Relaxed structures from a DFT study of interstitial F at the coincidence interface of B20 CoSi(001) with O-terminated α-quartz SiO2(0001)

They can include metastable forms and reference structures, such as a clean host or a free molecule. Learned potentials proposed many of the starting structures, and made any amorphous part.

A slab (Co81FO84Si116, net moment 19.4 μB), relaxed in r2SCAN with the first 53 atoms held:
282
Lattice="8.7644 0 0 -4.3822 17.5288 0 0 0 35.24" pbc="T T F"
Si 1.779 1.91 15.223
Si 1.935 6.838 15.227
Si 5.923 9.866 15.174
Si 1.665 12.05 15.224
Si -2.712 14.77 15.237
Si 5.79 0.029 15.268
Si 5.902 5.007 15.296
O 5.599 11.293 15.894
O 2.257 5.487 15.989
O 2.32 0.68 16.086
O -2.026 13.551 16.119
O 5.605 1.396 16.151
O 0.958 2.953 16.174
O -3.425 15.816 16.23
O 1.158 16.252 16.186
O 5.63 6.295 16.271
O 6.083 8.739 16.335
O 1.351 13.187 16.349
O 1.503 8 16.36
O 1.635 10.843 16.373
O 6.093 3.86 16.478
Si -2.283 12.115 17.011
Si 5.41 2.585 17.376
Si 5.689 7.503 17.513
Co 2.191 9.478 17.699
Si 1.246 11.928 17.727
Si 1.324 3.064 17.773
Si 1.353 16.142 17.834
Si -3.097 16.15 17.826
Co 2.169 0.791 17.932
Co 6.529 5.221 17.875
Co 2.159 5.287 17.875
Si 1.224 7.343 17.906
Co -2.199 9.685 18.043
Co 2.145 14.01 18.05
Co 6.538 0.801 18.093
Co -2.212 14.024 18.121
Si -0.047 0.686 18.599
Si -0.047 5.081 18.567
Si -0.059 9.455 18.641
Si 4.325 13.792 18.649
Co 3.506 2.916 18.703
Si 4.292 5.077 18.677
Si 4.324 9.534 18.676
Co -0.844 11.763 18.687
Si 4.316 0.619 18.761
Co 7.871 2.94 18.836
Co -0.959 7.318 18.767
Co 3.523 7.393 18.766
Si -0.055 13.936 18.759
Co 3.342 11.687 18.855
Co -0.933 16.084 18.909
Co 3.48 16.097 18.883
O 3.843 3.489 6.537
O -0.763 5.77 6.503
O 3.689 8.127 6.609
O -0.451 11.115 6.557
O -0.417 16.079 6.574
O 7.138 1.267 6.73
O 3.515 12.851 6.782
O 1.088 4.45 7.748
O 6.395 2.263 7.751
O 1.149 9.534 7.785
O 1.083 14.441 7.925
O 2.404 15.054 7.934
O 2.388 5.027 8.038
Si -0.184 5.532 7.991
Si 3.531 3.783 8.1
Si 3.53 8.799 8.07
O 2.455 10.097 8.081
Si -0.074 10.658 8.057
Si 3.465 13.758 8.114
Si -0.1 15.623 8.086
Si 7.648 1.363 8.267
O 4.852 14.471 8.534
O 0.298 2 8.615
O 4.865 9.467 8.675
O 0.429 6.814 8.754
O -1.314 9.95 8.803
O -1.335 14.916 8.842
O 2.892 2.531 8.912
O 4.758 4.417 8.934
O 7.415 4.907 8.922
O 0.468 11.815 9.041
O 0.447 16.805 9.044
O 3.002 7.64 9.071
O 7.361 0.179 9.311
O 2.984 12.824 9.345
Si 6.143 9.565 9.648
Si -2.714 14.599 9.603
Si 1.507 2.202 9.671
Si 6.116 4.526 9.795
Si 1.613 7.202 9.769
Si 1.657 12.228 10.037
Si 1.663 17.111 10.048
O 6.434 8.154 10.387
O -2.513 13.226 10.435
O 1.64 0.845 10.516
O 6.431 3.108 10.525
O 1.101 8.464 10.641
O 1.171 3.415 10.684
O -3.09 15.759 10.661
O 1.896 5.981 10.787
O 5.812 10.657 10.802
O 2.121 15.774 10.826
O 5.87 5.642 10.948
O 2.117 10.939 10.899
O 5.529 0.692 11.111
O 1.068 13.343 11.061
Si -2.836 12.091 11.518
Si -2.984 17.125 11.494
Si 1.473 4.678 11.625
Si 6.087 7.115 11.56
Si 1.507 9.651 11.633
Si 5.98 2.115 11.723
Si 1.544 14.668 11.844
O 4.735 7.596 12.312
O 4.553 12.43 12.31
O 0.13 10.049 12.373
O 4.408 17.28 12.364
O 4.733 2.75 12.514
O 0.104 4.939 12.452
O -1.694 17.082 12.464
O 2.695 4.419 12.645
O -1.656 12.008 12.642
O 0.272 15.274 12.618
O 7.237 1.894 12.721
O -1.482 7.052 12.667
O 2.62 9.184 12.698
O 2.719 14.289 12.893
Si 8.181 0.795 13.449
Si 3.84 8.401 13.371
Si -0.637 11.011 13.387
Si -0.65 16.326 13.415
Si 3.78 3.598 13.489
Si -0.537 6.009 13.468
Si 3.832 13.282 13.467
O 0.698 1.521 14.086
O 0.285 17.456 14.109
O 0.655 6.791 14.223
O 4.75 9.492 14.163
O 0.442 11.906 14.205
O 4.721 4.653 14.302
O 4.941 14.137 14.267
O -1.427 10.051 14.434
O 3.05 2.637 14.537
O 3.241 7.379 14.456
O 3.068 12.245 14.477
O -1.494 15.45 14.474
O 7.267 0.054 14.586
O 7.304 5.21 14.552
Co 1.254 2.037 20.027
Si 6.479 4.249 20.011
Si 2.146 4.278 20.021
Co 5.619 6.394 20.034
Si 2.136 8.649 20.031
Co 1.222 10.751 19.993
Co 5.624 2.049 20.084
Co 1.256 6.406 20.055
Si 6.48 8.627 20.068
Co 5.626 10.807 20.117
Si -2.285 12.99 20.097
Si 2.108 13.035 20.115
Co -3.166 15.181 20.12
Si -2.277 17.421 20.106
Si 2.132 17.411 20.127
Co 1.236 15.189 20.171
Si 3.479 2.074 20.886
Si 7.876 2.071 20.901
Co 4.374 4.194 20.945
Si -0.892 6.441 20.859
Si 3.49 6.447 20.877
Si -0.912 10.83 20.862
Si 3.487 10.824 20.913
Si 3.489 15.206 20.945
Co 0.021 4.19 20.97
Co 0.008 8.589 20.97
Co 4.383 8.582 20.976
Co 0.009 12.943 21.002
Co 4.362 12.951 21.035
Si -0.914 15.206 20.967
Co 0.011 17.354 21.043
Co 4.377 17.357 21.031
Co 2.165 0.759 22.249
Co 2.177 5.115 22.22
Co 6.564 5.115 22.183
Co -2.209 9.5 22.226
Co 2.174 9.526 22.218
Co 6.572 0.763 22.27
Si 1.309 2.883 22.302
Si 5.668 2.893 22.29
Si 1.308 7.25 22.268
Si 5.69 7.248 22.274
Si 1.289 11.634 22.32
Si 5.706 11.646 22.331
Co -2.212 13.879 22.27
Co 2.193 13.883 22.278
Si -3.09 16.023 22.339
Si 1.298 16.032 22.37
Si -0.074 5.087 23.087
Si 4.31 5.069 23.092
Co -0.942 7.314 23.124
Co 3.448 7.303 23.132
Si -0.088 9.474 23.102
Si 4.322 9.451 23.115
Si -0.07 13.839 23.139
Si -0.072 0.696 23.164
Si 4.272 0.693 23.172
Co 3.438 2.93 23.171
Co 7.79 2.954 23.153
Co -0.926 11.684 23.19
Co 3.417 11.707 23.187
Si 4.327 13.836 23.169
Co -0.97 16.105 23.185
Co 3.427 16.079 23.202
Co 5.602 2.013 24.413
Co 1.245 6.383 24.409
Co 5.63 6.375 24.412
Si 2.15 8.607 24.437
Co 1.28 10.729 24.446
Co 1.236 2.019 24.456
Si 2.118 4.238 24.494
Si 6.507 4.263 24.524
Si 6.514 8.616 24.492
Co 5.631 10.759 24.452
Co 1.302 15.131 24.471
Co -3.148 15.155 24.489
Si -2.231 12.997 24.57
Si 2.147 12.969 24.632
Si -2.288 17.382 24.615
Si 2.103 17.389 24.599
Si -0.918 15.152 25.201
Si 3.469 2.077 25.344
Si 7.872 2.111 25.3
Co -0.012 4.244 25.332
Co 4.374 4.223 25.342
Si 3.519 6.441 25.31
Si -0.877 6.46 25.305
Co 4.388 8.548 25.338
Co -0.006 8.602 25.286
Si 3.514 10.824 25.348
Co -0.016 13.023 25.343
Si -0.791 10.872 25.44
Co 4.413 12.951 25.39
Si 3.526 15.117 25.405
Co 4.306 17.388 25.365
Co -0.033 17.352 25.457
Co 6.478 0.999 26.638
Co 2.172 5.162 26.579
Co 6.555 5.205 26.614
Si 1.294 7.335 26.639
Co 2.239 9.427 26.561
Co -2.207 9.506 26.583
Co 2.138 0.799 26.705
Co -2.193 13.932 26.759
Co 2.201 16.274 26.785
Si 1.248 2.967 26.889
Si 5.656 7.288 26.927
Si 5.763 11.631 26.909
Co 2.151 13.713 26.857
Si 5.624 3.085 27.015
Co 1.084 11.436 27.011
Co 0.215 15.156 27.096
Co -3.912 16.036 27.326
Si -0.122 0.852 27.442
Co 7.835 3.017 27.449
Si -1.632 16.291 27.377
Si 4.363 0.9 27.502
Co 3.428 3.022 27.474
Si 4.301 5.171 27.532
Co 3.411 7.311 27.494
Co -0.849 7.363 27.487
Si 4.398 9.443 27.512
Si -0.127 9.514 27.47
Co 3.562 11.612 27.473
Si -0.081 5.099 27.589
Si -0.289 13.041 27.628
Si 4.454 13.666 27.63
Si 2.233 10.394 28.618
Si 2.882 15.223 28.608
Si 1.618 6.319 28.747
F 1.933 9.871 30.084
